Relaxed crystal structures

Ru11ReO47Br (P1), relaxed in optB86b-vdW:
{"group": "P1", "cell": {"a": 9.378, "b": 13.49, "c": 8.533, "alpha": 90.68, "beta": 116.14, "gamma": 89.96}, "sites": [["Re", "1a", 0.9782, 0.4261, 0.219], ["Br", "1a", 0.1316, 0.3182, 0.4455], ["O", "1a", 0.8572, 0.3557, 0.0413], ["O", "1a", 0.1012, 0.4983, 0.1672], ["O", "1a", 0.8655, 0.5002, 0.2847], ["Ru", "1a", -0.0028, 0.0655, 0.2485], ["Ru", "1a", -0.0024, 0.7477, 0.2446], ["Ru", "1a", 0.005, 0.2461, 0.7843], ["Ru", "1a", -0.0018, 0.5899, 0.7426], ["Ru", "1a", 0.0005, 0.916, 0.7511], ["Ru", "1a", 0.52, 0.2478, 0.2657], ["Ru", "1a", 0.4972, 0.5851, 0.2459], ["Ru", "1a", 0.5006, 0.914, 0.252], ["Ru", "1a", 0.5022, 0.0827, 0.7556], ["Ru", "1a", 0.5081, 0.4298, 0.7532], ["Ru", "1a", 0.4961, 0.7544, 0.7443], ["O", "1a", 0.1123, -0.0063, 0.4198], ["O", "1a", 0.1117, 0.6733, 0.4121], ["O", "1a", 0.8798, -0.0065, 0.0747], ["O", "1a", 0.8795, 0.6777, 0.0686], ["O", "1a", 0.1161, 0.1379, 0.1938], ["O", "1a", 0.1165, 0.8207, 0.191], ["O", "1a", 0.8823, 0.1397, 0.3074], ["O", "1a", 0.8825, 0.82, 0.3066], ["O", "1a", 0.8968, 0.3245, 0.6207], ["O", "1a", 0.8876, 0.6632, 0.5716], ["O", "1a", 0.8866, 0.9899, 0.5823], ["O", "1a", 0.1261, 0.3128, 0.9636], ["O", "1a", 0.1149, 0.6622, 0.9163], ["O", "1a", 0.1161, 0.9878, 0.9261], ["O", "1a", 0.8818, 0.1723, 0.8296], ["O", "1a", 0.8757, 0.5201, 0.7952], ["O", "1a", 0.8816, 0.8428, 0.804], ["O", "1a", 0.1179, 0.1748, 0.7171], ["O", "1a", 0.114, 0.5142, 0.6873], ["O", "1a", 0.1177, 0.844, 0.6921], ["O", "1a", 0.6268, 0.1747, 0.4387], ["O", "1a", 0.6149, 0.5149, 0.4184], ["O", "1a", 0.6147, 0.8413, 0.4223], ["O", "1a", 0.4023, 0.1755, 0.0924], ["O", "1a", 0.386, 0.5098, 0.0743], ["O", "1a", 0.3836, 0.8414, 0.0791], ["O", "1a", 0.6449, 0.3158, 0.2137], ["O", "1a", 0.6112, 0.6605, 0.1891], ["O", "1a", 0.6191, 0.9858, 0.1959], ["O", "1a", 0.4044, 0.3255, 0.3177], ["O", "1a", 0.3763, 0.6555, 0.3018], ["O", "1a", 0.3851, 0.9879, 0.3106], ["O", "1a", 0.3865, 0.1546, 0.5842], ["O", "1a", 0.382, 0.4962, 0.5795], ["O", "1a", 0.3808, 0.8277, 0.5754], ["O", "1a", 0.6188, 0.1563, 0.927], ["O", "1a", 0.6208, 0.5092, 0.9166], ["O", "1a", 0.6122, 0.8266, 0.9185], ["O", "1a", 0.3851, 0.0108, 0.8134], ["O", "1a", 0.4011, 0.3548, 0.8213], ["O", "1a", 0.3787, 0.6809, 0.7993], ["O", "1a", 0.6182, 0.0093, 0.6971], ["O", "1a", 0.6236, 0.3587, 0.6907], ["O", "1a", 0.6127, 0.6826, 0.684]]}

KRu11O44(BrO3) (P1), relaxed in optB86b-vdW:
{"group": "P1", "cell": {"a": 9.322, "b": 13.268, "c": 8.475, "alpha": 90.78, "beta": 115.82, "gamma": 89.01}, "sites": [["Br", "1a", 0.9119, 0.4676, 0.1294], ["K", "1a", 0.1206, 0.3307, 0.4342], ["O", "1a", 0.8861, 0.3423, 0.0868], ["O", "1a", 0.1087, 0.4848, 0.1999], ["O", "1a", 0.8818, 0.4833, 0.3103], ["Ru", "1a", -0.0023, 0.0783, 0.2527], ["Ru", "1a", 0.0036, 0.7518, 0.247], ["Ru", "1a", 0.0022, 0.2496, 0.772], ["Ru", "1a", 0.0035, 0.5845, 0.7342], ["Ru", "1a", 0.0003, 0.9183, 0.7516], ["Ru", "1a", 0.5009, 0.2464, 0.2619], ["Ru", "1a", 0.4962, 0.5807, 0.2475], ["Ru", "1a", 0.5021, 0.9144, 0.2517], ["Ru", "1a", 0.4952, 0.086, 0.7516], ["Ru", "1a", 0.4963, 0.4198, 0.7451], ["Ru", "1a", 0.4995, 0.7532, 0.7453], ["O", "1a", 0.1111, 0.0008, 0.4198], ["O", "1a", 0.1205, 0.6759, 0.4144], ["O", "1a", 0.8773, 0.0094, 0.0758], ["O", "1a", 0.8862, 0.6795, 0.0723], ["O", "1a", 0.1198, 0.1514, 0.2021], ["O", "1a", 0.1196, 0.826, 0.1895], ["O", "1a", 0.8881, 0.1563, 0.32], ["O", "1a", 0.8863, 0.8253, 0.31], ["O", "1a", 0.8924, 0.3263, 0.6009], ["O", "1a", 0.8937, 0.6598, 0.5622], ["O", "1a", 0.8854, 0.9936, 0.5813], ["O", "1a", 0.118, 0.3209, 0.9471], ["O", "1a", 0.1158, 0.6577, 0.9091], ["O", "1a", 0.1139, 0.9912, 0.9267], ["O", "1a", 0.8824, 0.1759, 0.8239], ["O", "1a", 0.8788, 0.5141, 0.7848], ["O", "1a", 0.8816, 0.8443, 0.805], ["O", "1a", 0.1216, 0.1764, 0.7098], ["O", "1a", 0.1241, 0.5069, 0.6825], ["O", "1a", 0.1204, 0.8448, 0.6933], ["O", "1a", 0.6244, 0.1733, 0.4312], ["O", "1a", 0.6136, 0.5092, 0.4223], ["O", "1a", 0.6194, 0.8399, 0.4219], ["O", "1a", 0.3866, 0.1717, 0.0899], ["O", "1a", 0.3796, 0.5046, 0.079], ["O", "1a", 0.3863, 0.8413, 0.0784], ["O", "1a", 0.6101, 0.3233, 0.2001], ["O", "1a", 0.6121, 0.6517, 0.1849], ["O", "1a", 0.6183, 0.9882, 0.1939], ["O", "1a", 0.3813, 0.3168, 0.3269], ["O", "1a", 0.3793, 0.6583, 0.3042], ["O", "1a", 0.3845, 0.9888, 0.3125], ["O", "1a", 0.3761, 0.1598, 0.5795], ["O", "1a", 0.3807, 0.486, 0.5622], ["O", "1a", 0.3866, 0.8286, 0.5741], ["O", "1a", 0.6081, 0.1603, 0.9241], ["O", "1a", 0.5916, 0.5009, 0.9141], ["O", "1a", 0.6134, 0.8261, 0.9201], ["O", "1a", 0.3806, 0.011, 0.8092], ["O", "1a", 0.377, 0.3415, 0.7922], ["O", "1a", 0.3787, 0.6807, 0.798], ["O", "1a", 0.6157, 0.0133, 0.6931], ["O", "1a", 0.6313, 0.3498, 0.7058], ["O", "1a", 0.619, 0.6779, 0.6889]]}

NaRu11O44(BrO3) (P1), relaxed in optB86b-vdW:
{"group": "P1", "cell": {"a": 9.375, "b": 13.425, "c": 8.399, "alpha": 89.07, "beta": 116.22, "gamma": 91.18}, "sites": [["Br", "1a", 1.066, 0.6161, 0.2733], ["Na", "1a", -0.1854, 0.4634, 0.2391], ["O", "1a", 0.8999, 0.3215, 0.0975], ["O", "1a", 0.0848, 0.493, 0.328], ["O", "1a", 1.1372, 0.2972, 0.4367], ["Ru", "1a", 0.0109, 0.2356, 0.2527], ["Ru", "1a", -0.0054, 0.9125, 0.2523], ["Ru", "1a", -0.0016, 0.0829, 0.7462], ["Ru", "1a", 0.0141, 0.4274, 0.744], ["Ru", "1a", -0.0091, 0.7549, 0.7509], ["Ru", "1a", 0.5026, 0.2505, 0.2459], ["Ru", "1a", 0.493, 0.5922, 0.248], ["Ru", "1a", 0.4942, 0.9204, 0.2499], ["Ru", "1a", 0.5039, 0.0797, 0.7501], ["Ru", "1a", 0.5091, 0.4121, 0.7473], ["Ru", "1a", 0.5029, 0.7513, 0.7604], ["O", "1a", 0.1176, -0.0159, 0.4254], ["O", "1a", 0.1272, 0.6774, 0.4634], ["O", "1a", 0.8827, -0.0127, 0.0782], ["O", "1a", 0.8664, 0.628, 0.1642], ["O", "1a", 0.1162, 0.1664, 0.1758], ["O", "1a", 0.1041, 0.836, 0.1913], ["O", "1a", 0.8875, 0.1618, 0.304], ["O", "1a", 0.8731, 0.843, 0.3121], ["O", "1a", 0.8941, 0.3743, 0.544], ["O", "1a", 0.8726, 0.6821, 0.5777], ["O", "1a", 0.8791, 1.0099, 0.5737], ["O", "1a", 0.1161, 0.3381, 0.8948], ["O", "1a", 0.105, 0.6818, 0.9271], ["O", "1a", 0.1107, 1.0102, 0.9229], ["O", "1a", 0.8844, 0.159, 0.8008], ["O", "1a", 0.9026, 0.4922, 0.819], ["O", "1a", 0.8758, 0.8285, 0.8081], ["O", "1a", 0.1196, 0.1536, 0.6868], ["O", "1a", 0.1425, 0.5065, 0.713], ["O", "1a", 0.1094, 0.8287, 0.6925], ["O", "1a", 0.6207, 0.1795, 0.4216], ["O", "1a", 0.635, 0.5151, 0.3951], ["O", "1a", 0.6113, 0.8461, 0.4214], ["O", "1a", 0.3855, 0.1762, 0.0751], ["O", "1a", 0.3592, 0.5219, 0.0799], ["O", "1a", 0.3723, 0.8488, 0.0765], ["O", "1a", 0.6181, 0.3253, 0.1822], ["O", "1a", 0.5845, 0.6744, 0.1677], ["O", "1a", 0.6104, 0.9946, 0.1882], ["O", "1a", 0.3869, 0.3224, 0.3042], ["O", "1a", 0.3989, 0.6549, 0.3469], ["O", "1a", 0.3826, 0.993, 0.3137], ["O", "1a", 0.3914, 0.1514, 0.5715], ["O", "1a", 0.4057, 0.4889, 0.5746], ["O", "1a", 0.3947, 0.8241, 0.5819], ["O", "1a", 0.6184, 0.1547, 0.9224], ["O", "1a", 0.6168, 0.4817, 0.9315], ["O", "1a", 0.6172, 0.8258, 0.9333], ["O", "1a", 0.3834, 0.0072, 0.8076], ["O", "1a", 0.3812, 0.3365, 0.7882], ["O", "1a", 0.3783, 0.6813, 0.8152], ["O", "1a", 0.6221, 0.0064, 0.6979], ["O", "1a", 0.6318, 0.3415, 0.6973], ["O", "1a", 0.6214, 0.6751, 0.7129]]}

KRu11O44(IO3) (P1), relaxed in optB86b-vdW:
{"group": "P1", "cell": {"a": 9.402, "b": 13.279, "c": 7.993, "alpha": 105.77, "beta": 83.48, "gamma": 88.6}, "sites": [["I", "1a", 0.8333, 0.4904, 0.1256], ["K", "1a", 0.9223, 0.4074, 0.4414], ["O", "1a", 0.846, 0.3491, 0.0953], ["O", "1a", 0.0057, 0.527, 0.2012], ["O", "1a", 0.7155, 0.5338, 0.3319], ["Ru", "1a", 0.8727, 0.1225, 0.2514], ["Ru", "1a", 0.8805, 0.7966, 0.2543], ["Ru", "1a", 0.6015, 0.37, 0.7359], ["Ru", "1a", 0.6327, 0.7054, 0.7428], ["Ru", "1a", 0.6233, 0.0416, 0.7495], ["Ru", "1a", 0.3669, 0.2864, 0.2442], ["Ru", "1a", 0.3712, 0.6228, 0.2548], ["Ru", "1a", 0.3774, 0.955, 0.2468], ["Ru", "1a", 0.1156, 0.2126, 0.7501], ["Ru", "1a", 0.1437, 0.5524, 0.7585], ["Ru", "1a", 0.1282, 0.8804, 0.7511], ["O", "1a", 0.9034, 0.0733, 0.4201], ["O", "1a", 0.9143, 0.7465, 0.4204], ["O", "1a", 0.8441, 0.0237, 0.0751], ["O", "1a", 0.8495, 0.6957, 0.08], ["O", "1a", 0.0168, 0.1886, 0.2016], ["O", "1a", 0.024, 0.8604, 0.1959], ["O", "1a", 0.7279, 0.2093, 0.3166], ["O", "1a", 0.7327, 0.8804, 0.3179], ["O", "1a", 0.5805, 0.4111, 0.5565], ["O", "1a", 0.6136, 0.7502, 0.5668], ["O", "1a", 0.5967, 0.0861, 0.5746], ["O", "1a", 0.6069, 0.4771, 0.9102], ["O", "1a", 0.659, 0.808, 0.9147], ["O", "1a", 0.6449, 0.1449, 0.9225], ["O", "1a", 0.4672, 0.295, 0.7808], ["O", "1a", 0.4816, 0.6476, 0.7959], ["O", "1a", 0.4792, 0.9766, 0.8022], ["O", "1a", 0.7636, 0.3017, 0.6979], ["O", "1a", 0.7758, 0.6169, 0.6971], ["O", "1a", 0.7726, 0.9594, 0.6986], ["O", "1a", 0.4067, 0.2363, 0.4086], ["O", "1a", 0.4034, 0.5797, 0.4291], ["O", "1a", 0.4093, 0.9099, 0.4192], ["O", "1a", 0.3317, 0.187, 0.0721], ["O", "1a", 0.3291, 0.5204, 0.0918], ["O", "1a", 0.3485, 0.8527, 0.0757], ["O", "1a", 0.5078, 0.3499, 0.1798], ["O", "1a", 0.5205, 0.6764, 0.1833], ["O", "1a", 0.5214, 0.0179, 0.1869], ["O", "1a", 0.2207, 0.372, 0.3176], ["O", "1a", 0.2329, 0.715, 0.315], ["O", "1a", 0.2306, 0.0398, 0.3052], ["O", "1a", 0.0833, 0.2604, 0.5791], ["O", "1a", 0.1173, 0.5982, 0.585], ["O", "1a", 0.0968, 0.9261, 0.5791], ["O", "1a", 0.1476, 0.3132, 0.9214], ["O", "1a", 0.1584, 0.6536, 0.9367], ["O", "1a", 0.1528, 0.9829, 0.9243], ["O", "1a", 0.9715, 0.1508, 0.8115], ["O", "1a", 0.9989, 0.4824, 0.7966], ["O", "1a", 0.986, 0.8146, 0.8067], ["O", "1a", 0.2608, 0.1264, 0.6886], ["O", "1a", 0.2933, 0.4708, 0.7076], ["O", "1a", 0.2776, 0.7983, 0.6947]]}

TlRu11O44(IO3) (P1), relaxed in optB86b-vdW:
{"group": "P1", "cell": {"a": 9.424, "b": 13.305, "c": 8.044, "alpha": 106.53, "beta": 83.47, "gamma": 89.75}, "sites": [["I", "1a", 0.8355, 0.4846, 0.1045], ["Tl", "1a", 0.9184, 0.4384, 0.4389], ["O", "1a", 0.846, 0.3499, 0.118], ["O", "1a", 0.0069, 0.5268, 0.1804], ["O", "1a", 0.7197, 0.5438, 0.3065], ["Ru", "1a", 0.8745, 0.1224, 0.2568], ["Ru", "1a", 0.8751, 0.7926, 0.2502], ["Ru", "1a", 0.6029, 0.3739, 0.7358], ["Ru", "1a", 0.6284, 0.7136, 0.7494], ["Ru", "1a", 0.6247, 0.043, 0.7513], ["Ru", "1a", 0.3688, 0.2863, 0.2389], ["Ru", "1a", 0.3686, 0.6259, 0.2575], ["Ru", "1a", 0.3752, 0.9564, 0.2487], ["Ru", "1a", 0.1215, 0.2077, 0.7483], ["Ru", "1a", 0.1541, 0.5459, 0.7541], ["Ru", "1a", 0.1247, 0.8772, 0.7497], ["O", "1a", 0.9069, 0.0712, 0.4203], ["O", "1a", 0.9079, 0.7435, 0.4151], ["O", "1a", 0.8418, 0.0243, 0.0792], ["O", "1a", 0.8418, 0.6913, 0.0752], ["O", "1a", 0.0192, 0.1883, 0.2059], ["O", "1a", 0.0195, 0.8565, 0.1928], ["O", "1a", 0.7312, 0.2078, 0.3272], ["O", "1a", 0.7302, 0.8767, 0.315], ["O", "1a", 0.5967, 0.4103, 0.5507], ["O", "1a", 0.6105, 0.7571, 0.574], ["O", "1a", 0.5999, 0.0862, 0.5769], ["O", "1a", 0.5973, 0.4832, 0.9103], ["O", "1a", 0.6574, 0.8168, 0.9214], ["O", "1a", 0.6474, 0.1472, 0.9246], ["O", "1a", 0.4683, 0.2948, 0.7677], ["O", "1a", 0.4763, 0.6561, 0.8018], ["O", "1a", 0.4797, 0.9775, 0.8024], ["O", "1a", 0.7645, 0.3116, 0.7201], ["O", "1a", 0.7689, 0.625, 0.7038], ["O", "1a", 0.7721, 0.9614, 0.701], ["O", "1a", 0.4095, 0.2388, 0.4033], ["O", "1a", 0.4078, 0.5855, 0.4296], ["O", "1a", 0.4068, 0.911, 0.4186], ["O", "1a", 0.3326, 0.1847, 0.0683], ["O", "1a", 0.3267, 0.5208, 0.0962], ["O", "1a", 0.3446, 0.854, 0.0762], ["O", "1a", 0.5091, 0.3509, 0.1735], ["O", "1a", 0.5125, 0.6842, 0.1829], ["O", "1a", 0.5194, 0.0204, 0.1908], ["O", "1a", 0.2237, 0.3705, 0.3116], ["O", "1a", 0.2274, 0.7135, 0.3204], ["O", "1a", 0.2298, 0.0401, 0.3086], ["O", "1a", 0.0947, 0.2515, 0.5744], ["O", "1a", 0.1202, 0.5812, 0.5734], ["O", "1a", 0.0953, 0.9226, 0.5791], ["O", "1a", 0.154, 0.3112, 0.9176], ["O", "1a", 0.1529, 0.6532, 0.9291], ["O", "1a", 0.1485, 0.98, 0.9249], ["O", "1a", 0.9737, 0.1481, 0.8084], ["O", "1a", 1.0131, 0.4681, 0.7803], ["O", "1a", 0.982, 0.8095, 0.8007], ["O", "1a", 0.2638, 0.1211, 0.6928], ["O", "1a", 0.3091, 0.4727, 0.7105], ["O", "1a", 0.2733, 0.7967, 0.6943]]}

Ru11BrClO47 (P1), relaxed in optB86b-vdW:
{"group": "P1", "cell": {"a": 9.35, "b": 13.384, "c": 8.523, "alpha": 89.94, "beta": 116.58, "gamma": 89.9}, "sites": [["Cl", "1a", 0.9779, 0.433, 0.2196], ["Br", "1a", 0.1259, 0.3239, 0.4441], ["O", "1a", 0.8826, 0.3669, 0.0779], ["O", "1a", 0.0953, 0.4895, 0.1912], ["O", "1a", 0.8879, 0.4909, 0.2874], ["Ru", "1a", -0.004, 0.0688, 0.2441], ["Ru", "1a", -0.0005, 0.7477, 0.2484], ["Ru", "1a", 0.0013, 0.2522, 0.7729], ["Ru", "1a", 0.0011, 0.5891, 0.7501], ["Ru", "1a", 0.0003, 0.9181, 0.7493], ["Ru", "1a", 0.515, 0.2472, 0.2607], ["Ru", "1a", 0.5004, 0.5815, 0.252], ["Ru", "1a", 0.4999, 0.9134, 0.25], ["Ru", "1a", 0.498, 0.085, 0.75], ["Ru", "1a", 0.5092, 0.4245, 0.7607], ["Ru", "1a", 0.4982, 0.7533, 0.7478], ["O", "1a", 0.1129, -0.004, 0.4182], ["O", "1a", 0.116, 0.6737, 0.4203], ["O", "1a", 0.8796, -0.0037, 0.0701], ["O", "1a", 0.8822, 0.6755, 0.0748], ["O", "1a", 0.1143, 0.1428, 0.1898], ["O", "1a", 0.1175, 0.8209, 0.1921], ["O", "1a", 0.8782, 0.1425, 0.3], ["O", "1a", 0.8821, 0.8207, 0.3062], ["O", "1a", 0.8864, 0.3307, 0.6077], ["O", "1a", 0.8879, 0.6626, 0.5755], ["O", "1a", 0.8843, 0.9923, 0.5772], ["O", "1a", 0.1209, 0.32, 0.9513], ["O", "1a", 0.1174, 0.6619, 0.9236], ["O", "1a", 0.1169, 0.9909, 0.9227], ["O", "1a", 0.8832, 0.1744, 0.8211], ["O", "1a", 0.8797, 0.5181, 0.8043], ["O", "1a", 0.8821, 0.8447, 0.8048], ["O", "1a", 0.1169, 0.1847, 0.7031], ["O", "1a", 0.1191, 0.5136, 0.6977], ["O", "1a", 0.1181, 0.8449, 0.6926], ["O", "1a", 0.6275, 0.1723, 0.4334], ["O", "1a", 0.6227, 0.5093, 0.424], ["O", "1a", 0.6171, 0.8402, 0.4231], ["O", "1a", 0.3936, 0.1756, 0.0879], ["O", "1a", 0.3834, 0.507, 0.0818], ["O", "1a", 0.3823, 0.8398, 0.0785], ["O", "1a", 0.6357, 0.3168, 0.2034], ["O", "1a", 0.6127, 0.6566, 0.1905], ["O", "1a", 0.6167, 0.9859, 0.1912], ["O", "1a", 0.4021, 0.3244, 0.3179], ["O", "1a", 0.383, 0.6532, 0.3118], ["O", "1a", 0.3834, 0.9875, 0.3072], ["O", "1a", 0.3813, 0.1588, 0.577], ["O", "1a", 0.3919, 0.4918, 0.5792], ["O", "1a", 0.3827, 0.8271, 0.5749], ["O", "1a", 0.6158, 0.158, 0.9221], ["O", "1a", 0.6133, 0.5035, 0.9287], ["O", "1a", 0.6133, 0.8262, 0.9215], ["O", "1a", 0.3804, 0.0125, 0.8078], ["O", "1a", 0.3903, 0.3496, 0.8137], ["O", "1a", 0.3794, 0.6797, 0.8021], ["O", "1a", 0.6144, 0.011, 0.6927], ["O", "1a", 0.6359, 0.3519, 0.717], ["O", "1a", 0.6173, 0.6804, 0.6925]]}

Ru11HIO47 (P1), relaxed in optB86b-vdW:
{"group": "P1", "cell": {"a": 9.255, "b": 13.264, "c": 8.406, "alpha": 90.63, "beta": 116.26, "gamma": 90.21}, "sites": [["I", "1a", 0.0256, 0.4283, 0.2981], ["H", "1a", 0.8006, 0.3127, 0.133], ["O", "1a", 0.8933, 0.3309, 0.1101], ["O", "1a", 0.1091, 0.4927, 0.1725], ["O", "1a", 0.8684, 0.505, 0.3012], ["Ru", "1a", 0.0047, 0.0785, 0.2571], ["Ru", "1a", -0.0014, 0.7487, 0.2462], ["Ru", "1a", 0.0068, 0.2513, 0.7545], ["Ru", "1a", -0.0021, 0.5846, 0.7447], ["Ru", "1a", 0.0011, 0.9181, 0.7524], ["Ru", "1a", 0.4984, 0.2468, 0.2545], ["Ru", "1a", 0.4959, 0.5823, 0.2457], ["Ru", "1a", 0.5015, 0.9144, 0.2524], ["Ru", "1a", 0.5038, 0.0858, 0.7562], ["Ru", "1a", 0.4999, 0.419, 0.7457], ["Ru", "1a", 0.4981, 0.7525, 0.7468], ["O", "1a", 0.1206, 0.0037, 0.4282], ["O", "1a", 0.1158, 0.6739, 0.417], ["O", "1a", 0.8844, 0.0062, 0.0795], ["O", "1a", 0.8789, 0.6761, 0.0695], ["O", "1a", 0.1248, 0.153, 0.2023], ["O", "1a", 0.1178, 0.8233, 0.1897], ["O", "1a", 0.8893, 0.1533, 0.3196], ["O", "1a", 0.8825, 0.8225, 0.3091], ["O", "1a", 0.9011, 0.3236, 0.5741], ["O", "1a", 0.8854, 0.6606, 0.574], ["O", "1a", 0.886, 0.9922, 0.5792], ["O", "1a", 0.1223, 0.3267, 0.9291], ["O", "1a", 0.1156, 0.6576, 0.9225], ["O", "1a", 0.1177, 0.9925, 0.9291], ["O", "1a", 0.879, 0.1825, 0.8061], ["O", "1a", 0.8744, 0.5114, 0.7956], ["O", "1a", 0.8801, 0.8441, 0.8065], ["O", "1a", 0.1275, 0.1727, 0.7071], ["O", "1a", 0.1166, 0.5099, 0.6858], ["O", "1a", 0.1204, 0.8445, 0.6949], ["O", "1a", 0.6174, 0.1747, 0.428], ["O", "1a", 0.6118, 0.5096, 0.4206], ["O", "1a", 0.6177, 0.8404, 0.4248], ["O", "1a", 0.3817, 0.1708, 0.0811], ["O", "1a", 0.3824, 0.5069, 0.0692], ["O", "1a", 0.3829, 0.8406, 0.0761], ["O", "1a", 0.6161, 0.3213, 0.1945], ["O", "1a", 0.6145, 0.6585, 0.1916], ["O", "1a", 0.621, 0.9887, 0.1961], ["O", "1a", 0.3794, 0.3199, 0.3134], ["O", "1a", 0.3747, 0.6551, 0.3017], ["O", "1a", 0.3843, 0.9886, 0.3126], ["O", "1a", 0.3861, 0.159, 0.5829], ["O", "1a", 0.3789, 0.4884, 0.5675], ["O", "1a", 0.3826, 0.827, 0.5746], ["O", "1a", 0.6203, 0.1608, 0.9323], ["O", "1a", 0.6123, 0.4961, 0.9186], ["O", "1a", 0.6161, 0.8265, 0.9233], ["O", "1a", 0.3855, 0.0106, 0.8123], ["O", "1a", 0.3826, 0.3427, 0.8024], ["O", "1a", 0.3779, 0.6783, 0.8019], ["O", "1a", 0.623, 0.0131, 0.6972], ["O", "1a", 0.6235, 0.3465, 0.6926], ["O", "1a", 0.6158, 0.6787, 0.687]]}

Ru11HClO47 (P1), relaxed in rev-vdW-DF2:
{"group": "P1", "cell": {"a": 9.327, "b": 13.342, "c": 8.453, "alpha": 90.13, "beta": 116.59, "gamma": 89.58}, "sites": [["Cl", "1a", 0.0134, 0.4107, 0.2599], ["H", "1a", 0.794, 0.321, 0.134], ["O", "1a", 0.8761, 0.3353, 0.0924], ["O", "1a", 0.0993, 0.342, 0.4074], ["O", "1a", 0.914, 0.4834, 0.2968], ["Ru", "1a", -0.0007, 0.0789, 0.2506], ["Ru", "1a", 0.0031, 0.7472, 0.2504], ["Ru", "1a", -0.0063, 0.2543, 0.7515], ["Ru", "1a", 0.0053, 0.5861, 0.7549], ["Ru", "1a", 0.0003, 0.9192, 0.7498], ["Ru", "1a", 0.4949, 0.2471, 0.2449], ["Ru", "1a", 0.5059, 0.58, 0.2514], ["Ru", "1a", 0.5012, 0.9139, 0.25], ["Ru", "1a", 0.4981, 0.0857, 0.7493], ["Ru", "1a", 0.488, 0.4194, 0.7342], ["Ru", "1a", 0.5017, 0.7525, 0.7499], ["O", "1a", 0.1167, 0.0059, 0.4262], ["O", "1a", 0.1219, 0.673, 0.4233], ["O", "1a", 0.8838, 0.0049, 0.0768], ["O", "1a", 0.8882, 0.674, 0.0755], ["O", "1a", 0.1167, 0.1519, 0.1934], ["O", "1a", 0.1196, 0.822, 0.1942], ["O", "1a", 0.8792, 0.1526, 0.3056], ["O", "1a", 0.8835, 0.8193, 0.3084], ["O", "1a", 0.8746, 0.3277, 0.5779], ["O", "1a", 0.886, 0.6575, 0.5779], ["O", "1a", 0.8824, 0.9931, 0.5759], ["O", "1a", 0.1084, 0.3278, 0.9265], ["O", "1a", 0.1218, 0.6616, 0.926], ["O", "1a", 0.1169, 0.9926, 0.9239], ["O", "1a", 0.8776, 0.1787, 0.8073], ["O", "1a", 0.8906, 0.5136, 0.8173], ["O", "1a", 0.8833, 0.8456, 0.8071], ["O", "1a", 0.1137, 0.1824, 0.6938], ["O", "1a", 0.1241, 0.5116, 0.7], ["O", "1a", 0.1186, 0.8456, 0.6922], ["O", "1a", 0.6109, 0.1741, 0.4203], ["O", "1a", 0.6252, 0.5067, 0.4254], ["O", "1a", 0.6195, 0.8402, 0.4238], ["O", "1a", 0.3772, 0.173, 0.0731], ["O", "1a", 0.3853, 0.5058, 0.0805], ["O", "1a", 0.3846, 0.8404, 0.0762], ["O", "1a", 0.6137, 0.3185, 0.185], ["O", "1a", 0.6212, 0.6517, 0.1888], ["O", "1a", 0.6176, 0.9877, 0.192], ["O", "1a", 0.3782, 0.3232, 0.3002], ["O", "1a", 0.3904, 0.6551, 0.3107], ["O", "1a", 0.383, 0.9875, 0.308], ["O", "1a", 0.3803, 0.1586, 0.5741], ["O", "1a", 0.3726, 0.4909, 0.5555], ["O", "1a", 0.3857, 0.8268, 0.5757], ["O", "1a", 0.6131, 0.1601, 0.9231], ["O", "1a", 0.6007, 0.4944, 0.9071], ["O", "1a", 0.6183, 0.8256, 0.9246], ["O", "1a", 0.3812, 0.0121, 0.8067], ["O", "1a", 0.3699, 0.3464, 0.7911], ["O", "1a", 0.3828, 0.6798, 0.8056], ["O", "1a", 0.6179, 0.0123, 0.6938], ["O", "1a", 0.6107, 0.3447, 0.685], ["O", "1a", 0.6199, 0.6782, 0.6933]]}
